Relaxed surfaces of LiDyPd6O8 (Pm-3)

Miller indices refer to the conventional cell with roughly a = 5.8 Å. A slab's termination, or an adsorbate's site, needn't be the most stable one. Unless it was free, the lattice is the bulk crystal's, which may come from another functional.

A (100) slab with C added as an adsorbate (1 C, 4 Dy, 4 Li, 32 O and 24 Pd atoms), relaxed in RPBE with the first 45 atoms held:
65
Lattice="8.2636 0 0 0 8.2636 0 0 0 27.0265" pbc="T T F"
Pd 6.233 2.03 7.145
Pd 2.03 6.233 7.145
Li 4.134 4.134 7.188
Pd 2.037 2.037 7.751
O 4.151 2.093 7.842
O 6.171 4.113 7.842
O 2.093 4.151 7.842
O 4.113 6.171 7.842
Pd 6.227 6.227 7.751
O 6.136 0.024 7.918
O 8.24 2.127 7.917
O 0.024 6.136 7.918
O 2.127 8.24 7.917
Dy 4.132 0 9.126
Dy 0 4.132 9.126
Pd 7.291 0.972 9.396
Pd 5.123 3.141 9.401
Pd 3.141 5.123 9.401
Pd 0.972 7.291 9.396
O 2.128 0 10.758
O 6.135 0 10.758
O 4.132 2.004 10.758
O 0 2.128 10.758
Pd 2.066 2.066 10.811
O 2.004 4.132 10.758
O 6.26 4.132 10.758
O 0 6.135 10.758
Pd 6.198 6.198 10.811
O 4.132 6.26 10.758
Li 0 0 12.263
Pd 5.17 1.039 12.263
Pd 7.225 3.093 12.263
Li 4.132 4.132 12.263
Pd 1.039 5.17 12.263
Pd 3.093 7.225 12.263
Pd 2.066 2.066 13.716
Pd 6.198 6.198 13.716
O 2.128 0 13.768
O 6.135 0 13.768
O 4.132 2.004 13.768
O 0 2.128 13.768
O 2.004 4.132 13.768
O 6.26 4.132 13.768
O 0 6.135 13.768
O 4.132 6.26 13.768
Pd 3.162 5.102 15.131
Pd 0.98 7.285 15.123
Pd 7.247 1.016 15.153
Pd 5.141 3.122 15.159
Dy 0.017 4.119 15.372
Dy 4.145 8.248 15.375
O 6.187 0.006 16.628
O 4.144 2.006 16.609
O 8.254 2.077 16.629
O 6.258 4.122 16.607
O 2.001 4.152 16.595
O 4.112 6.262 16.595
Pd 2.067 2.091 16.72
O 0.005 6.238 16.66
Pd 6.173 6.196 16.717
O 2.028 8.259 16.66
Li 8.197 0.057 17.323
Pd 2.089 6.175 17.389
Pd 5.888 2.384 17.823
C 6.22 2.038 19.417

A (100) slab with C added as an adsorbate (1 C, 4 Dy, 4 Li, 32 O and 24 Pd atoms), relaxed in RPBE with the first 45 atoms held:
65
Lattice="8.2636 0 0 0 8.2636 0 0 0 27.0265" pbc="T T F"
Pd 6.233 2.03 7.145
Pd 2.03 6.233 7.145
Li 4.134 4.134 7.188
Pd 2.037 2.037 7.751
O 4.151 2.093 7.842
O 6.171 4.113 7.842
O 2.093 4.151 7.842
O 4.113 6.171 7.842
Pd 6.227 6.227 7.751
O 6.136 0.024 7.918
O 8.24 2.127 7.917
O 0.024 6.136 7.918
O 2.127 8.24 7.917
Dy 4.132 0 9.126
Dy 0 4.132 9.126
Pd 7.291 0.972 9.396
Pd 5.123 3.141 9.401
Pd 3.141 5.123 9.401
Pd 0.972 7.291 9.396
O 2.128 0 10.758
O 6.135 0 10.758
O 4.132 2.004 10.758
O 0 2.128 10.758
Pd 2.066 2.066 10.811
O 2.004 4.132 10.758
O 6.26 4.132 10.758
O 0 6.135 10.758
Pd 6.198 6.198 10.811
O 4.132 6.26 10.758
Li 0 0 12.263
Pd 5.17 1.039 12.263
Pd 7.225 3.093 12.263
Li 4.132 4.132 12.263
Pd 1.039 5.17 12.263
Pd 3.093 7.225 12.263
Pd 2.066 2.066 13.716
Pd 6.198 6.198 13.716
O 2.128 0 13.768
O 6.135 0 13.768
O 4.132 2.004 13.768
O 0 2.128 13.768
O 2.004 4.132 13.768
O 6.26 4.132 13.768
O 0 6.135 13.768
O 4.132 6.26 13.768
Dy 4.142 0.122 15.232
Pd 7.229 1.087 15.168
Pd 5.127 3.226 15.194
Dy 0.122 4.142 15.232
Pd 3.226 5.127 15.194
Pd 1.087 7.229 15.168
O 4.091 2.048 16.551
O 8.222 2.189 16.608
O 2.048 4.091 16.551
Pd 5.514 5.514 16.565
O 2.189 8.222 16.608
O 6.123 0.217 16.671
Pd 2.04 2.04 16.706
O 0.217 6.123 16.671
Li 7.821 7.821 17.304
Pd 5.856 1.996 17.641
Pd 1.996 5.856 17.641
C 4.743 4.743 18.237
O 5.357 3.758 18.75
O 3.758 5.357 18.75

A (100) slab (4 Dy, 4 Li, 32 O and 24 Pd atoms), relaxed in RPBE with the first 45 atoms held:
64
Lattice="8.2636 0 0 0 8.2636 0 0 0 27.0265" pbc="T T F"
Pd 6.233 2.03 7.145
Pd 2.03 6.233 7.145
Li 4.134 4.134 7.188
Pd 2.037 2.037 7.751
O 4.151 2.093 7.842
O 6.171 4.113 7.842
O 2.093 4.151 7.842
O 4.113 6.171 7.842
Pd 6.227 6.227 7.751
O 6.136 0.024 7.918
O 8.24 2.127 7.917
O 0.024 6.136 7.918
O 2.127 8.24 7.917
Dy 4.132 0 9.126
Dy 0 4.132 9.126
Pd 7.291 0.972 9.396
Pd 5.123 3.141 9.401
Pd 3.141 5.123 9.401
Pd 0.972 7.291 9.396
O 2.128 0 10.758
O 6.135 0 10.758
O 4.132 2.004 10.758
O 0 2.128 10.758
Pd 2.066 2.066 10.811
O 2.004 4.132 10.758
O 6.26 4.132 10.758
O 0 6.135 10.758
Pd 6.198 6.198 10.811
O 4.132 6.26 10.758
Li 0 0 12.263
Pd 5.17 1.039 12.263
Pd 7.225 3.093 12.263
Li 4.132 4.132 12.263
Pd 1.039 5.17 12.263
Pd 3.093 7.225 12.263
Pd 2.066 2.066 13.716
Pd 6.198 6.198 13.716
O 2.128 0 13.768
O 6.135 0 13.768
O 4.132 2.004 13.768
O 0 2.128 13.768
O 2.004 4.132 13.768
O 6.26 4.132 13.768
O 0 6.135 13.768
O 4.132 6.26 13.768
Pd 7.272 0.991 15.125
Pd 5.103 3.161 15.13
Pd 3.159 5.104 15.129
Pd 0.989 7.274 15.124
Dy 4.131 0.001 15.403
Dy 8.261 4.129 15.403
O 4.155 2.007 16.609
O 6.256 4.109 16.61
O 2.005 4.156 16.608
O 4.107 6.258 16.609
O 6.223 0.022 16.682
O 8.241 2.04 16.681
O 0.02 6.224 16.681
O 2.039 8.243 16.68
Pd 2.092 2.094 16.777
Pd 6.169 6.172 16.777
Li 8.261 0.001 17.341
Pd 6.16 2.104 17.384
Pd 2.102 6.161 17.378

A (100) slab with N added as an adsorbate (4 Dy, 4 Li, 1 N, 32 O and 24 Pd atoms), relaxed in RPBE with the first 45 atoms held:
65
Lattice="8.2636 0 0 0 8.2636 0 0 0 27.0265" pbc="T T F"
Pd 6.233 2.03 7.145
Pd 2.03 6.233 7.145
Li 4.134 4.134 7.188
Pd 2.037 2.037 7.751
O 4.151 2.093 7.842
O 6.171 4.113 7.842
O 2.093 4.151 7.842
O 4.113 6.171 7.842
Pd 6.227 6.227 7.751
O 6.136 0.024 7.918
O 8.24 2.127 7.917
O 0.024 6.136 7.918
O 2.127 8.24 7.917
Dy 4.132 0 9.126
Dy 0 4.132 9.126
Pd 7.291 0.972 9.396
Pd 5.123 3.141 9.401
Pd 3.141 5.123 9.401
Pd 0.972 7.291 9.396
O 2.128 0 10.758
O 6.135 0 10.758
O 4.132 2.004 10.758
O 0 2.128 10.758
Pd 2.066 2.066 10.811
O 2.004 4.132 10.758
O 6.26 4.132 10.758
O 0 6.135 10.758
Pd 6.198 6.198 10.811
O 4.132 6.26 10.758
Li 0 0 12.263
Pd 5.17 1.039 12.263
Pd 7.225 3.093 12.263
Li 4.132 4.132 12.263
Pd 1.039 5.17 12.263
Pd 3.093 7.225 12.263
Pd 2.066 2.066 13.716
Pd 6.198 6.198 13.716
O 2.128 0 13.768
O 6.135 0 13.768
O 4.132 2.004 13.768
O 0 2.128 13.768
O 2.004 4.132 13.768
O 6.26 4.132 13.768
O 0 6.135 13.768
O 4.132 6.26 13.768
Pd 5.137 3.117 15.145
Pd 3.163 5.084 15.118
Pd 0.98 7.283 15.136
Pd 7.306 1.014 15.233
Dy 8.253 4.224 15.309
Dy 4.166 8.213 15.344
O 4.124 1.961 16.554
O 6.273 4.033 16.623
O 2.002 4.15 16.57
O 4.085 6.207 16.6
N 0.076 2.055 16.717
Pd 2.054 2.056 16.722
O 8.25 6.191 16.685
O 2.039 8.201 16.663
O 6.144 8.179 16.703
Pd 6.125 6.069 16.761
Pd 2.082 6.127 17.364
Li 8.029 7.97 17.51
Pd 5.877 1.923 17.579
O 7.888 1.8 17.943

A (100) slab with N added as an adsorbate (4 Dy, 4 Li, 1 N, 32 O and 24 Pd atoms), relaxed in RPBE with the first 45 atoms held:
65
Lattice="8.2636 0 0 0 8.2636 0 0 0 27.0265" pbc="T T F"
Pd 6.233 2.03 7.145
Pd 2.03 6.233 7.145
Li 4.134 4.134 7.188
Pd 2.037 2.037 7.751
O 4.151 2.093 7.842
O 6.171 4.113 7.842
O 2.093 4.151 7.842
O 4.113 6.171 7.842
Pd 6.227 6.227 7.751
O 6.136 0.024 7.918
O 8.24 2.127 7.917
O 0.024 6.136 7.918
O 2.127 8.24 7.917
Dy 4.132 0 9.126
Dy 0 4.132 9.126
Pd 7.291 0.972 9.396
Pd 5.123 3.141 9.401
Pd 3.141 5.123 9.401
Pd 0.972 7.291 9.396
O 2.128 0 10.758
O 6.135 0 10.758
O 4.132 2.004 10.758
O 0 2.128 10.758
Pd 2.066 2.066 10.811
O 2.004 4.132 10.758
O 6.26 4.132 10.758
O 0 6.135 10.758
Pd 6.198 6.198 10.811
O 4.132 6.26 10.758
Li 0 0 12.263
Pd 5.17 1.039 12.263
Pd 7.225 3.093 12.263
Li 4.132 4.132 12.263
Pd 1.039 5.17 12.263
Pd 3.093 7.225 12.263
Pd 2.066 2.066 13.716
Pd 6.198 6.198 13.716
O 2.128 0 13.768
O 6.135 0 13.768
O 4.132 2.004 13.768
O 0 2.128 13.768
O 2.004 4.132 13.768
O 6.26 4.132 13.768
O 0 6.135 13.768
O 4.132 6.26 13.768
Dy 4.127 0.005 15.201
Pd 7.267 1.041 15.176
Pd 5.167 3.158 15.191
Pd 3.1 5.103 15.201
Pd 1 7.219 15.172
Dy 0.001 4.128 15.484
O 4.134 1.988 16.525
O 2.011 4.07 16.546
O 6.257 4.185 16.543
O 4.148 6.275 16.524
O 0.046 2.046 16.612
Pd 2.08 2.061 16.558
Pd 6.192 6.196 16.55
O 8.226 6.211 16.609
O 6.229 0.004 16.654
O 2.043 8.236 16.65
Li 0.001 8.26 17.336
Pd 5.046 1.106 18.214
Pd 3.258 7.169 18.219
N 4.313 8.135 19.303

A (100) slab with H added as an adsorbate (4 Dy, 1 H, 4 Li, 32 O and 24 Pd atoms), relaxed in RPBE with the first 45 atoms held:
65
Lattice="8.2636 0 0 0 8.2636 0 0 0 27.0265" pbc="T T F"
Pd 6.233 2.03 7.145
Pd 2.03 6.233 7.145
Li 4.134 4.134 7.188
Pd 2.037 2.037 7.751
O 4.151 2.093 7.842
O 6.171 4.113 7.842
O 2.093 4.151 7.842
O 4.113 6.171 7.842
Pd 6.227 6.227 7.751
O 6.136 0.024 7.918
O 8.24 2.127 7.917
O 0.024 6.136 7.918
O 2.127 8.24 7.917
Dy 4.132 0 9.126
Dy 0 4.132 9.126
Pd 7.291 0.972 9.396
Pd 5.123 3.141 9.401
Pd 3.141 5.123 9.401
Pd 0.972 7.291 9.396
O 2.128 0 10.758
O 6.135 0 10.758
O 4.132 2.004 10.758
O 0 2.128 10.758
Pd 2.066 2.066 10.811
O 2.004 4.132 10.758
O 6.26 4.132 10.758
O 0 6.135 10.758
Pd 6.198 6.198 10.811
O 4.132 6.26 10.758
Li 0 0 12.263
Pd 5.17 1.039 12.263
Pd 7.225 3.093 12.263
Li 4.132 4.132 12.263
Pd 1.039 5.17 12.263
Pd 3.093 7.225 12.263
Pd 2.066 2.066 13.716
Pd 6.198 6.198 13.716
O 2.128 0 13.768
O 6.135 0 13.768
O 4.132 2.004 13.768
O 0 2.128 13.768
O 2.004 4.132 13.768
O 6.26 4.132 13.768
O 0 6.135 13.768
O 4.132 6.26 13.768
Pd 7.305 0.977 15.125
Pd 5.091 3.16 15.132
Pd 3.129 5.174 15.178
Pd 1.02 7.21 15.18
Dy 4.173 0.041 15.269
Dy 8.191 4.159 15.348
O 4.147 1.976 16.592
O 1.991 4.101 16.604
O 6.224 4.104 16.588
O 8.241 6.13 16.618
O 4.149 6.312 16.565
O 6.28 0.004 16.657
Pd 2.074 2.002 16.74
O 8.254 2.031 16.652
Pd 6.182 6.176 16.659
O 2.045 8.233 16.709
Li 8.237 8.036 17.334
Pd 6.161 2.06 17.383
H 2.037 4.584 17.449
Pd 3.173 7.201 18.16

A (100) slab with H added as an adsorbate (4 Dy, 1 H, 4 Li, 32 O and 24 Pd atoms), relaxed in RPBE with the first 45 atoms held:
65
Lattice="8.2636 0 0 0 8.2636 0 0 0 27.0265" pbc="T T F"
Pd 6.233 2.03 7.145
Pd 2.03 6.233 7.145
Li 4.134 4.134 7.188
Pd 2.037 2.037 7.751
O 4.151 2.093 7.842
O 6.171 4.113 7.842
O 2.093 4.151 7.842
O 4.113 6.171 7.842
Pd 6.227 6.227 7.751
O 6.136 0.024 7.918
O 8.24 2.127 7.917
O 0.024 6.136 7.918
O 2.127 8.24 7.917
Dy 4.132 0 9.126
Dy 0 4.132 9.126
Pd 7.291 0.972 9.396
Pd 5.123 3.141 9.401
Pd 3.141 5.123 9.401
Pd 0.972 7.291 9.396
O 2.128 0 10.758
O 6.135 0 10.758
O 4.132 2.004 10.758
O 0 2.128 10.758
Pd 2.066 2.066 10.811
O 2.004 4.132 10.758
O 6.26 4.132 10.758
O 0 6.135 10.758
Pd 6.198 6.198 10.811
O 4.132 6.26 10.758
Li 0 0 12.263
Pd 5.17 1.039 12.263
Pd 7.225 3.093 12.263
Li 4.132 4.132 12.263
Pd 1.039 5.17 12.263
Pd 3.093 7.225 12.263
Pd 2.066 2.066 13.716
Pd 6.198 6.198 13.716
O 2.128 0 13.768
O 6.135 0 13.768
O 4.132 2.004 13.768
O 0 2.128 13.768
O 2.004 4.132 13.768
O 6.26 4.132 13.768
O 0 6.135 13.768
O 4.132 6.26 13.768
Pd 7.283 0.967 15.125
Pd 5.135 3.159 15.143
Pd 1.031 7.256 15.122
Pd 3.125 5.073 15.164
Dy 4.149 0.134 15.261
Dy 8.25 4.09 15.356
O 4.177 2.024 16.611
O 1.969 4.106 16.602
O 0.005 1.976 16.686
O 6.312 4.094 16.655
O 0.057 6.255 16.661
O 2.152 8.205 16.654
O 6.189 8.254 16.655
Pd 2.109 2.051 16.751
Pd 6.269 6.172 16.812
O 4.171 5.848 17.03
Li 0.083 0.021 17.326
Pd 6.197 2.054 17.398
H 4.309 4.938 17.365
Pd 2.014 6.097 17.46

A (100) slab (4 Dy, 4 Li, 32 O and 24 Pd atoms), relaxed in RPBE with the first 45 atoms held:
64
Lattice="8.2636 0 0 0 8.2636 0 0 0 27.0265" pbc="T T F"
Pd 6.233 2.03 7.145
Pd 2.03 6.233 7.145
Li 4.134 4.134 7.188
Pd 2.037 2.037 7.751
O 4.151 2.093 7.842
O 6.171 4.113 7.842
O 2.093 4.151 7.842
O 4.113 6.171 7.842
Pd 6.227 6.227 7.751
O 6.136 0.024 7.918
O 8.24 2.127 7.917
O 0.024 6.136 7.918
O 2.127 8.24 7.917
Dy 4.132 0 9.126
Dy 0 4.132 9.126
Pd 7.291 0.972 9.396
Pd 5.123 3.141 9.401
Pd 3.141 5.123 9.401
Pd 0.972 7.291 9.396
O 2.128 0 10.758
O 6.135 0 10.758
O 4.132 2.004 10.758
O 0 2.128 10.758
Pd 2.066 2.066 10.811
O 2.004 4.132 10.758
O 6.26 4.132 10.758
O 0 6.135 10.758
Pd 6.198 6.198 10.811
O 4.132 6.26 10.758
Li 0 0 12.263
Pd 5.17 1.039 12.263
Pd 7.225 3.093 12.263
Li 4.132 4.132 12.263
Pd 1.039 5.17 12.263
Pd 3.093 7.225 12.263
Pd 2.066 2.066 13.716
Pd 6.198 6.198 13.716
O 2.128 0 13.768
O 6.135 0 13.768
O 4.132 2.004 13.768
O 0 2.128 13.768
O 2.004 4.132 13.768
O 6.26 4.132 13.768
O 0 6.135 13.768
O 4.132 6.26 13.768
Pd 7.3 0.985 15.121
Pd 5.104 3.176 15.121
Pd 3.099 5.118 15.209
Pd 1.016 7.22 15.178
Dy 4.161 0.033 15.265
Dy 0.033 4.17 15.441
O 4.169 2.011 16.564
O 1.995 4.085 16.563
O 6.238 4.124 16.585
O 8.225 6.19 16.624
O 4.139 6.301 16.554
O 2.081 0 16.685
O 6.26 0.031 16.651
O 0.001 2.017 16.657
Pd 2.112 2.084 16.68
Pd 6.178 6.198 16.669
Li 8.259 8.127 17.333
Pd 6.171 2.106 17.367
Pd 3.122 7.148 18.107

A (100) slab (4 Dy, 4 Li, 32 O and 24 Pd atoms), relaxed in RPBE with the first 35 atoms held:
64
Lattice="8.2636 0 0 0 8.2636 0 0 0 27.0265" pbc="T T F"
Pd 6.233 2.03 7.145
Pd 2.03 6.233 7.145
Li 4.134 4.134 7.188
Pd 2.037 2.037 7.751
O 4.151 2.093 7.842
O 6.171 4.113 7.842
O 2.093 4.151 7.842
O 4.113 6.171 7.842
Pd 6.227 6.227 7.751
O 6.136 0.024 7.918
O 8.24 2.127 7.917
O 0.024 6.136 7.918
O 2.127 8.24 7.917
Dy 4.132 0 9.126
Dy 0 4.132 9.126
Pd 7.291 0.972 9.396
Pd 5.123 3.141 9.401
Pd 3.141 5.123 9.401
Pd 0.972 7.291 9.396
O 2.128 0 10.758
O 6.135 0 10.758
O 4.132 2.004 10.758
O 0 2.128 10.758
Pd 2.066 2.066 10.811
O 2.004 4.132 10.758
O 6.26 4.132 10.758
O 0 6.135 10.758
Pd 6.198 6.198 10.811
O 4.132 6.26 10.758
Li 0 0 12.263
Pd 5.17 1.039 12.263
Pd 7.225 3.093 12.263
Li 4.132 4.132 12.263
Pd 1.039 5.17 12.263
Pd 3.093 7.225 12.263
Pd 2.064 2.064 13.719
Pd 6.199 6.199 13.719
O 2.167 0.007 13.774
O 4.115 1.995 13.75
O 0.007 2.167 13.774
O 1.995 4.115 13.75
O 6.268 4.149 13.75
O 8.256 6.097 13.774
O 4.149 6.268 13.75
O 6.097 8.256 13.774
Pd 7.27 0.993 15.111
Pd 5.102 3.161 15.109
Pd 3.161 5.102 15.109
Pd 0.993 7.27 15.111
Dy 4.132 0 15.395
Dy 0 4.132 15.395
O 4.156 2.008 16.592
O 6.255 4.107 16.592
O 2.008 4.156 16.592
O 4.107 6.255 16.592
O 6.228 0.019 16.674
O 8.244 2.036 16.674
O 0.019 6.228 16.674
O 2.036 8.244 16.674
Pd 2.096 2.096 16.763
Pd 6.168 6.168 16.763
Li 8.262 8.262 17.326
Pd 6.161 2.103 17.364
Pd 2.103 6.161 17.364

A (100) slab with H added as an adsorbate (4 Dy, 1 H, 4 Li, 32 O and 24 Pd atoms), relaxed in RPBE with the first 35 atoms held:
65
Lattice="8.2636 0 0 0 8.2636 0 0 0 27.0265" pbc="T T F"
Pd 6.233 2.03 7.145
Pd 2.03 6.233 7.145
Li 4.134 4.134 7.188
Pd 2.037 2.037 7.751
O 4.151 2.093 7.842
O 6.171 4.113 7.842
O 2.093 4.151 7.842
O 4.113 6.171 7.842
Pd 6.227 6.227 7.751
O 6.136 0.024 7.918
O 8.24 2.127 7.917
O 0.024 6.136 7.918
O 2.127 8.24 7.917
Dy 4.132 0 9.126
Dy 0 4.132 9.126
Pd 7.291 0.972 9.396
Pd 5.123 3.141 9.401
Pd 3.141 5.123 9.401
Pd 0.972 7.291 9.396
O 2.128 0 10.758
O 6.135 0 10.758
O 4.132 2.004 10.758
O 0 2.128 10.758
Pd 2.066 2.066 10.811
O 2.004 4.132 10.758
O 6.26 4.132 10.758
O 0 6.135 10.758
Pd 6.198 6.198 10.811
O 4.132 6.26 10.758
Li 0 0 12.263
Pd 5.17 1.039 12.263
Pd 7.225 3.093 12.263
Li 4.132 4.132 12.263
Pd 1.039 5.17 12.263
Pd 3.093 7.225 12.263
O 4.111 2.027 13.734
Pd 2.064 2.077 13.723
O 0.002 6.14 13.74
Pd 6.196 6.201 13.705
O 2.193 0.001 13.816
O 0.014 2.144 13.751
O 1.981 4.143 13.79
O 6.277 4.153 13.758
O 4.132 6.252 13.753
O 6.1 8.257 13.776
Pd 7.307 0.982 15.108
Pd 5.089 3.17 15.11
Pd 3.13 5.182 15.177
Pd 1.023 7.212 15.171
Dy 4.169 0.049 15.27
Dy 8.197 4.163 15.345
O 4.15 1.984 16.577
O 8.258 2.043 16.635
O 1.996 4.107 16.607
O 6.218 4.11 16.572
O 8.238 6.133 16.602
Pd 6.182 6.184 16.648
O 4.152 6.323 16.559
O 6.297 0.015 16.654
Pd 2.076 2.007 16.737
O 2.039 8.236 16.712
Li 8.248 8.038 17.327
Pd 6.165 2.07 17.359
H 2.044 4.587 17.453
Pd 3.167 7.196 18.159

A (100) slab with H added as an adsorbate (4 Dy, 1 H, 4 Li, 32 O and 24 Pd atoms), relaxed in RPBE with the first 35 atoms held:
65
Lattice="8.2636 0 0 0 8.2636 0 0 0 27.0265" pbc="T T F"
Pd 6.233 2.03 7.145
Pd 2.03 6.233 7.145
Li 4.134 4.134 7.188
Pd 2.037 2.037 7.751
O 4.151 2.093 7.842
O 6.171 4.113 7.842
O 2.093 4.151 7.842
O 4.113 6.171 7.842
Pd 6.227 6.227 7.751
O 6.136 0.024 7.918
O 8.24 2.127 7.917
O 0.024 6.136 7.918
O 2.127 8.24 7.917
Dy 4.132 0 9.126
Dy 0 4.132 9.126
Pd 7.291 0.972 9.396
Pd 5.123 3.141 9.401
Pd 3.141 5.123 9.401
Pd 0.972 7.291 9.396
O 2.128 0 10.758
O 6.135 0 10.758
O 4.132 2.004 10.758
O 0 2.128 10.758
Pd 2.066 2.066 10.811
O 2.004 4.132 10.758
O 6.26 4.132 10.758
O 0 6.135 10.758
Pd 6.198 6.198 10.811
O 4.132 6.26 10.758
Li 0 0 12.263
Pd 5.17 1.039 12.263
Pd 7.225 3.093 12.263
Li 4.132 4.132 12.263
Pd 1.039 5.17 12.263
Pd 3.093 7.225 12.263
O 2.153 0.019 13.743
Pd 2.061 2.08 13.716
O 2.023 4.132 13.724
O 4.123 1.977 13.787
O 0.007 2.185 13.787
O 6.253 4.147 13.759
O 8.249 6.087 13.783
Pd 6.181 6.197 13.756
O 6.107 8.256 13.767
O 4.122 6.313 13.866
Pd 7.276 0.974 15.112
Pd 5.126 3.165 15.141
Pd 1.029 7.262 15.097
Pd 3.107 5.069 15.176
Dy 4.142 0.132 15.274
Dy 8.233 4.104 15.356
O 4.172 2.043 16.619
O 1.947 4.104 16.598
O 2.142 8.21 16.64
O 8.259 1.97 16.681
Pd 2.099 2.055 16.747
O 6.306 4.1 16.655
O 0.048 6.274 16.65
O 6.183 8.26 16.652
Pd 6.257 6.178 16.819
O 4.156 5.843 17.06
Li 0.075 0.021 17.311
Pd 6.192 2.057 17.389
H 4.295 4.934 17.396
Pd 1.999 6.106 17.452

A (100) slab (4 Dy, 4 Li, 32 O and 24 Pd atoms), relaxed in RPBE with the first 35 atoms held:
64
Lattice="8.2636 0 0 0 8.2636 0 0 0 27.0265" pbc="T T F"
Pd 6.233 2.03 7.145
Pd 2.03 6.233 7.145
Li 4.134 4.134 7.188
Pd 2.037 2.037 7.751
O 4.151 2.093 7.842
O 6.171 4.113 7.842
O 2.093 4.151 7.842
O 4.113 6.171 7.842
Pd 6.227 6.227 7.751
O 6.136 0.024 7.918
O 8.24 2.127 7.917
O 0.024 6.136 7.918
O 2.127 8.24 7.917
Dy 4.132 0 9.126
Dy 0 4.132 9.126
Pd 7.291 0.972 9.396
Pd 5.123 3.141 9.401
Pd 3.141 5.123 9.401
Pd 0.972 7.291 9.396
O 2.128 0 10.758
O 6.135 0 10.758
O 4.132 2.004 10.758
O 0 2.128 10.758
Pd 2.066 2.066 10.811
O 2.004 4.132 10.758
O 6.26 4.132 10.758
O 0 6.135 10.758
Pd 6.198 6.198 10.811
O 4.132 6.26 10.758
Li 0 0 12.263
Pd 5.17 1.039 12.263
Pd 7.225 3.093 12.263
Li 4.132 4.132 12.263
Pd 1.039 5.17 12.263
Pd 3.093 7.225 12.263
O 4.111 2.027 13.721
O 0.013 2.136 13.739
Pd 2.058 2.067 13.705
O 6.261 4.162 13.727
O 8.263 6.142 13.741
Pd 6.193 6.199 13.7
O 1.996 4.126 13.753
O 4.126 6.257 13.765
O 2.19 8.256 13.805
O 6.1 8.257 13.772
Pd 7.3 0.991 15.101
Pd 5.099 3.187 15.083
Pd 3.092 5.119 15.2
Pd 1.017 7.219 15.169
Dy 4.159 0.037 15.263
Dy 0.03 4.175 15.427
O 4.166 2.019 16.532
O 4.13 6.308 16.547
O 6.272 0.039 16.643
O -0.001 2.033 16.63
O 1.991 4.087 16.552
O 6.227 4.13 16.554
O 8.217 6.19 16.606
O 2.064 0.001 16.689
Pd 2.107 2.087 16.664
Pd 6.171 6.206 16.651
Pd 6.167 2.118 17.339
Li 8.253 8.118 17.322
Pd 3.12 7.157 18.105

A (100) slab with S added as an adsorbate (4 Dy, 4 Li, 32 O, 24 Pd and 1 S atoms), relaxed in RPBE with the first 35 atoms held:
65
Lattice="8.2636 0 0 0 8.2636 0 0 0 27.0265" pbc="T T F"
Pd 6.233 2.03 7.145
Pd 2.03 6.233 7.145
Li 4.134 4.134 7.188
Pd 2.037 2.037 7.751
O 4.151 2.093 7.842
O 6.171 4.113 7.842
O 2.093 4.151 7.842
O 4.113 6.171 7.842
Pd 6.227 6.227 7.751
O 6.136 0.024 7.918
O 8.24 2.127 7.917
O 0.024 6.136 7.918
O 2.127 8.24 7.917
Dy 4.132 0 9.126
Dy 0 4.132 9.126
Pd 7.291 0.972 9.396
Pd 5.123 3.141 9.401
Pd 3.141 5.123 9.401
Pd 0.972 7.291 9.396
O 2.128 0 10.758
O 6.135 0 10.758
O 4.132 2.004 10.758
O 0 2.128 10.758
Pd 2.066 2.066 10.811
O 2.004 4.132 10.758
O 6.26 4.132 10.758
O 0 6.135 10.758
Pd 6.198 6.198 10.811
O 4.132 6.26 10.758
Li 0 0 12.263
Pd 5.17 1.039 12.263
Pd 7.225 3.093 12.263
Li 4.132 4.132 12.263
Pd 1.039 5.17 12.263
Pd 3.093 7.225 12.263
O 2.161 4.123 13.636
O 6.069 4.145 13.592
Pd 2.071 2.077 13.675
Pd 6.183 6.188 13.667
O 6.142 0.011 13.755
O 4.128 1.965 13.763
O 0.018 2.217 13.779
O 8.236 6.045 13.765
O 4.123 6.294 13.771
O 2.12 8.254 13.75
Pd 5.161 3.165 15.141
Pd 0.978 7.2 15.135
Dy 4.128 0.003 15.21
Pd 7.28 1.054 15.154
Pd 3.1 5.105 15.178
Dy 0.012 4.122 15.508
O 4.185 1.991 16.494
O 2.021 4.047 16.514
O 6.252 4.203 16.476
Pd 6.157 6.217 16.52
O 4.102 6.29 16.526
O 6.208 0.032 16.611
O 0.078 2.028 16.602
Pd 2.112 2.036 16.551
O 8.193 6.22 16.578
O 2.051 8.196 16.593
Li 8.247 8.236 17.339
Pd 4.98 1.054 18.173
Pd 3.265 7.341 18.175
S 4.711 7.801 19.814

A (100) slab (4 Dy, 4 Li, 32 O and 24 Pd atoms), relaxed in RPBE with the first 35 atoms held:
64
Lattice="8.2636 0 0 0 8.2636 0 0 0 27.0265" pbc="T T F"
Pd 6.233 2.03 7.145
Pd 2.03 6.233 7.145
Li 4.134 4.134 7.188
Pd 2.037 2.037 7.751
O 4.151 2.093 7.842
O 6.171 4.113 7.842
O 2.093 4.151 7.842
O 4.113 6.171 7.842
Pd 6.227 6.227 7.751
O 6.136 0.024 7.918
O 8.24 2.127 7.917
O 0.024 6.136 7.918
O 2.127 8.24 7.917
Dy 4.132 0 9.126
Dy 0 4.132 9.126
Pd 7.291 0.972 9.396
Pd 5.123 3.141 9.401
Pd 3.141 5.123 9.401
Pd 0.972 7.291 9.396
O 2.128 0 10.758
O 6.135 0 10.758
O 4.132 2.004 10.758
O 0 2.128 10.758
Pd 2.066 2.066 10.811
O 2.004 4.132 10.758
O 6.26 4.132 10.758
O 0 6.135 10.758
Pd 6.198 6.198 10.811
O 4.132 6.26 10.758
Li 0 0 12.263
Pd 5.17 1.039 12.263
Pd 7.225 3.093 12.263
Li 4.132 4.132 12.263
Pd 1.039 5.17 12.263
Pd 3.093 7.225 12.263
O 2.176 4.125 13.623
O 6.073 4.139 13.61
Pd 2.074 2.08 13.682
Pd 6.189 6.184 13.681
O 6.143 0.011 13.762
O 4.133 1.968 13.769
O 0.019 2.223 13.782
O 8.245 6.043 13.78
O 4.129 6.296 13.771
O 2.124 8.254 13.761
Dy 4.136 0 15.175
Pd 7.283 1.059 15.152
Pd 5.164 3.162 15.159
Pd 3.101 5.104 15.166
Pd 0.985 7.206 15.151
Dy 0.007 4.132 15.515
O 4.148 1.987 16.502
O 2.014 4.063 16.514
O 6.256 4.202 16.504
O 4.121 6.279 16.506
O 6.213 0.02 16.618
O 0.063 2.035 16.61
Pd 2.105 2.049 16.569
Pd 6.164 6.216 16.566
O 8.205 6.229 16.609
O 2.056 8.245 16.618
Li 8.262 8.258 17.294
Pd 5.097 1.09 18.08
Pd 3.19 7.215 18.08
